Relaxed structures from a DFT study of the reaction H* + H* → H2(g) (recombinative desorption; both atoms leave one Si atom) with both atoms from the first of two neighbouring top atoms that aren't dimerised (SiH-H and SiH-H) on H-covered Si(001)-2×1, strained by −1.5% in its plane

They can include metastable forms and reference structures, such as a clean host or a free molecule. Learned potentials proposed many of the starting structures, and made any amorphous part.

A slab (H50Si112), relaxed in r2SCAN+rVV10 with the first 64 atoms held:
162
Lattice="15.1441 0 0 0 15.1441 0 0 0 27.5" pbc="T T F"
H 1.893 0.771 6
H 5.679 0.771 6
H 9.465 0.771 6
H 13.251 0.771 6
H 1.893 3.015 6
H 5.679 3.015 6
H 9.465 3.015 6
H 13.251 3.015 6
H 1.893 4.557 6
H 5.679 4.557 6
H 9.465 4.557 6
H 13.251 4.557 6
H 1.893 6.801 6
H 5.679 6.801 6
H 9.465 6.801 6
H 13.251 6.801 6
H 1.893 8.343 6
H 5.679 8.343 6
H 9.465 8.343 6
H 13.251 8.343 6
H 1.893 10.587 6
H 5.679 10.587 6
H 9.465 10.587 6
H 13.251 10.587 6
H 1.893 12.129 6
H 5.679 12.129 6
H 9.465 12.129 6
H 13.251 12.129 6
H 1.893 14.373 6
H 5.679 14.373 6
H 9.465 14.373 6
H 13.251 14.373 6
Si 1.893 1.893 6.98
Si 5.679 1.893 6.98
Si 9.465 1.893 6.98
Si 13.251 1.893 6.98
Si 1.893 5.679 6.98
Si 5.679 5.679 6.98
Si 9.465 5.679 6.98
Si 13.251 5.679 6.98
Si 1.893 9.465 6.98
Si 5.679 9.465 6.98
Si 9.465 9.465 6.98
Si 13.251 9.465 6.98
Si 1.893 13.251 6.98
Si 5.679 13.251 6.98
Si 9.465 13.251 6.98
Si 13.251 13.251 6.98
Si 0 1.893 8.354
Si 3.786 1.893 8.354
Si 7.572 1.893 8.354
Si 11.358 1.893 8.354
Si 0 5.679 8.354
Si 3.786 5.679 8.354
Si 7.572 5.679 8.354
Si 11.358 5.679 8.354
Si 0 9.465 8.354
Si 3.786 9.465 8.354
Si 7.572 9.465 8.354
Si 11.358 9.465 8.354
Si 0 13.251 8.354
Si 3.786 13.251 8.354
Si 7.572 13.251 8.354
Si 11.358 13.251 8.354
Si 3.819 0 9.726
Si 7.539 0 9.726
Si 11.392 0 9.725
Si 15.111 0 9.726
Si 3.812 3.782 9.717
Si 7.553 3.79 9.734
Si 11.377 3.79 9.735
Si 15.118 3.782 9.717
Si 3.818 7.572 9.725
Si 7.536 7.572 9.726
Si 11.395 7.572 9.726
Si 15.113 7.572 9.724
Si 3.813 11.362 9.717
Si 7.553 11.354 9.735
Si 11.377 11.354 9.734
Si 15.118 11.362 9.717
Si 1.893 0 11.019
Si 9.465 0 11.018
Si 1.893 3.784 11.018
Si 1.893 7.572 11.019
Si 9.465 7.572 11.015
Si 1.893 11.36 11.018
Si 9.465 3.822 11.068
Si 9.465 11.322 11.068
Si 5.68 0 11.179
Si 13.251 0 11.179
Si 5.672 3.771 11.155
Si 13.258 3.771 11.156
Si 5.676 7.572 11.177
Si 13.255 7.572 11.177
Si 5.672 11.374 11.155
Si 13.258 11.374 11.155
Si 1.893 1.893 12.353
Si 9.465 1.895 12.357
Si 1.893 5.677 12.352
Si 9.465 5.739 12.419
Si 9.465 9.405 12.419
Si 1.893 9.467 12.351
Si 9.465 13.249 12.357
Si 1.893 13.252 12.354
Si 5.679 1.893 12.589
Si 13.251 1.893 12.589
Si 5.666 5.652 12.559
Si 13.265 5.652 12.559
Si 5.665 9.492 12.559
Si 13.264 9.492 12.558
Si 5.679 13.251 12.589
Si 13.251 13.251 12.589
Si 0.096 5.675 13.845
Si 3.689 5.675 13.845
Si 0.096 9.469 13.844
Si 3.689 9.469 13.845
Si 0.099 1.894 13.852
Si 3.686 1.893 13.852
Si 7.672 1.893 13.855
Si 11.258 1.893 13.854
Si 7.624 5.673 13.861
Si 11.307 5.673 13.861
Si 7.623 9.471 13.861
Si 11.306 9.471 13.861
Si 0.1 13.25 13.852
Si 3.686 13.25 13.853
Si 7.673 13.251 13.855
Si 11.258 13.251 13.855
Si 0.692 0 15.093
Si 3.094 0 15.094
Si 8.264 0 15.098
Si 10.666 0.001 15.098
Si 0.691 3.787 15.093
Si 3.093 3.787 15.093
Si 8.262 3.786 15.1
Si 10.669 3.786 15.1
Si 0.694 7.572 15.078
Si 3.091 7.572 15.077
Si 0.692 11.356 15.092
Si 3.093 11.356 15.093
Si 8.262 11.358 15.1
Si 10.668 11.358 15.1
Si 7.423 7.572 15.206
Si 11.506 7.572 15.206
H 6.044 7.571 15.776
H 12.883 7.573 15.779
H 8.368 7.572 16.352
H 10.558 7.572 16.35
H 0.135 0 16.478
H 3.651 0.001 16.478
H 7.706 -0.001 16.483
H 11.224 0.001 16.482
H 0.132 3.788 16.477
H 3.651 3.789 16.477
H 7.713 3.775 16.488
H 11.219 3.775 16.487
H 0.165 7.571 16.472
H 3.619 7.573 16.472
H 0.133 11.354 16.476
H 3.651 11.355 16.477
H 7.712 11.37 16.488
H 11.219 11.369 16.487

A slab (H48Si112), relaxed in r2SCAN+rVV10 with the first 64 atoms held:
160
Lattice="15.1441 0 0 0 15.1441 0 0 0 27.5" pbc="T T F"
H 1.893 0.771 6
H 5.679 0.771 6
H 9.465 0.771 6
H 13.251 0.771 6
H 1.893 3.015 6
H 5.679 3.015 6
H 9.465 3.015 6
H 13.251 3.015 6
H 1.893 4.557 6
H 5.679 4.557 6
H 9.465 4.557 6
H 13.251 4.557 6
H 1.893 6.801 6
H 5.679 6.801 6
H 9.465 6.801 6
H 13.251 6.801 6
H 1.893 8.343 6
H 5.679 8.343 6
H 9.465 8.343 6
H 13.251 8.343 6
H 1.893 10.587 6
H 5.679 10.587 6
H 9.465 10.587 6
H 13.251 10.587 6
H 1.893 12.129 6
H 5.679 12.129 6
H 9.465 12.129 6
H 13.251 12.129 6
H 1.893 14.373 6
H 5.679 14.373 6
H 9.465 14.373 6
H 13.251 14.373 6
Si 1.893 1.893 6.98
Si 5.679 1.893 6.98
Si 9.465 1.893 6.98
Si 13.251 1.893 6.98
Si 1.893 5.679 6.98
Si 5.679 5.679 6.98
Si 9.465 5.679 6.98
Si 13.251 5.679 6.98
Si 1.893 9.465 6.98
Si 5.679 9.465 6.98
Si 9.465 9.465 6.98
Si 13.251 9.465 6.98
Si 1.893 13.251 6.98
Si 5.679 13.251 6.98
Si 9.465 13.251 6.98
Si 13.251 13.251 6.98
Si 0 1.893 8.354
Si 3.786 1.893 8.354
Si 7.572 1.893 8.354
Si 11.358 1.893 8.354
Si 0 5.679 8.354
Si 3.786 5.679 8.354
Si 7.572 5.679 8.354
Si 11.358 5.679 8.354
Si 0 9.465 8.354
Si 3.786 9.465 8.354
Si 7.572 9.465 8.354
Si 11.358 9.465 8.354
Si 0 13.251 8.354
Si 3.786 13.251 8.354
Si 7.572 13.251 8.354
Si 11.358 13.251 8.354
Si 3.818 0 9.725
Si 7.538 0 9.725
Si 11.389 0 9.726
Si 15.11 0 9.727
Si 3.82 3.786 9.726
Si 7.542 3.787 9.728
Si 11.384 3.787 9.729
Si 15.115 3.785 9.723
Si 3.82 7.572 9.725
Si 7.535 7.572 9.724
Si 11.394 7.572 9.721
Si 15.114 7.572 9.725
Si 3.82 11.358 9.726
Si 7.542 11.357 9.728
Si 11.384 11.357 9.729
Si 15.115 11.359 9.723
Si 1.892 0 11.02
Si 9.463 0 11.02
Si 1.895 3.785 11.019
Si 9.462 3.797 11.034
Si 1.895 7.572 11.02
Si 9.469 7.572 11.008
Si 9.462 11.347 11.034
Si 1.894 11.359 11.019
Si 5.678 0 11.177
Si 13.248 0 11.18
Si 5.68 3.786 11.178
Si 13.252 3.777 11.169
Si 5.678 7.572 11.18
Si 13.251 7.572 11.174
Si 5.68 11.358 11.178
Si 13.252 11.367 11.169
Si 1.892 1.893 12.354
Si 9.459 1.894 12.355
Si 1.896 5.678 12.353
Si 9.444 5.704 12.365
Si 9.444 9.44 12.365
Si 1.896 9.466 12.353
Si 1.892 13.251 12.355
Si 9.459 13.25 12.355
Si 5.679 1.893 12.589
Si 13.248 1.893 12.594
Si 5.691 5.678 12.591
Si 13.262 5.672 12.575
Si 5.691 9.466 12.591
Si 13.262 9.473 12.575
Si 5.679 13.252 12.589
Si 13.248 13.251 12.594
Si 11.261 5.638 13.83
Si 3.693 5.678 13.849
Si 3.692 9.466 13.849
Si 11.26 9.506 13.83
Si 0.099 1.893 13.853
Si 3.687 1.893 13.852
Si 7.668 1.899 13.856
Si 11.252 1.891 13.854
Si 0.102 5.676 13.852
Si 7.669 5.749 13.882
Si 7.669 9.395 13.882
Si 0.102 9.468 13.852
Si 7.668 13.245 13.856
Si 0.099 13.251 13.854
Si 3.687 13.251 13.852
Si 11.252 13.253 13.855
Si 0.692 0 15.095
Si 3.094 0 15.094
Si 8.256 0 15.095
Si 10.658 0 15.098
Si 0.695 3.785 15.096
Si 3.097 3.788 15.094
Si 8.239 3.811 15.083
Si 10.641 3.775 15.103
Si 0.693 7.572 15.09
Si 3.098 7.572 15.091
Si 10.958 7.572 15.081
Si 8.238 11.333 15.083
Si 0.695 11.359 15.095
Si 3.097 11.356 15.094
Si 10.641 11.369 15.103
Si 7.726 7.572 15.407
H 9.429 7.571 15.658
H 11.616 7.573 16.42
H 0.135 -0.001 16.48
H 3.65 0 16.479
H 7.702 0 16.481
H 11.219 0.001 16.482
H 0.136 3.788 16.48
H 3.653 3.788 16.479
H 7.699 3.794 16.475
H 11.213 3.794 16.481
H 0.134 7.571 16.475
H 3.651 7.573 16.477
H 7.698 11.35 16.475
H 0.137 11.355 16.48
H 3.653 11.357 16.479
H 11.212 11.35 16.482
